Relaxed crystal structures

Th2Te5 (Cmcm), relaxed in r2SCAN+D4:
{"group": "Cmcm", "cell": {"a": 4.61, "b": 42.191, "c": 4.592}, "sites": [["Th", "4c", 0, 0.5957, 0.25], ["Th", "4c", 0, 0.8024, 0.25], ["Te", "4c", 0, 0.043, 0.25], ["Te", "4c", 0, 0.4572, 0.25], ["Te", "4c", 0, 0.8793, 0.25], ["Te", "4c", 0, 0.6741, 0.25], ["Te", "4c", 0, 0.2501, 0.25]]}

Th2Te5 (C2/m), relaxed in r2SCAN+D4:
{"group": "C2/m", "cell": {"a": 35.546, "b": 4.381, "c": 6.132, "beta": 95.08}, "sites": [["Th", "4i", 0.0557, 0, 0.0285], ["Th", "4i", 0.3487, 0, 0.4223], ["Te", "4i", 0.0836, 0, 0.5429], ["Te", "4i", 0.201, 0, 0.362], ["Te", "4i", 0.202, 0, 0.8412], ["Te", "4i", 0.3808, 0, 0.9389], ["Te", "4i", 0.5, 0, 0.2475]]}

LaBiTe5 (Cmcm), relaxed in r2SCAN+D4:
{"group": "Cmcm", "cell": {"a": 4.454, "b": 44.945, "c": 4.417}, "sites": [["Bi", "4c", 0, 0.5965, 0.25], ["La", "4c", 0, 0.8081, 0.25], ["Te", "4c", 0, 0.0405, 0.25], ["Te", "4c", 0, 0.4609, 0.25], ["Te", "4c", 0, 0.8814, 0.25], ["Te", "4c", 0, 0.6716, 0.25], ["Te", "4c", 0, 0.2499, 0.25]]}

Pu2Te5 (Cmcm), relaxed in r2SCAN+D4:
{"group": "Cmcm", "cell": {"a": 4.402, "b": 43.894, "c": 4.396}, "sites": [["Pu", "4c", 0, 0.5998, 0.25], ["Pu", "4c", 0, 0.8074, 0.25], ["Te", "4c", 0, 0.043, 0.25], ["Te", "4c", 0, 0.4571, 0.25], ["Te", "4c", 0, 0.8809, 0.25], ["Te", "4c", 0, 0.6747, 0.25], ["Te", "4c", 0, 0.25, 0.25]]}
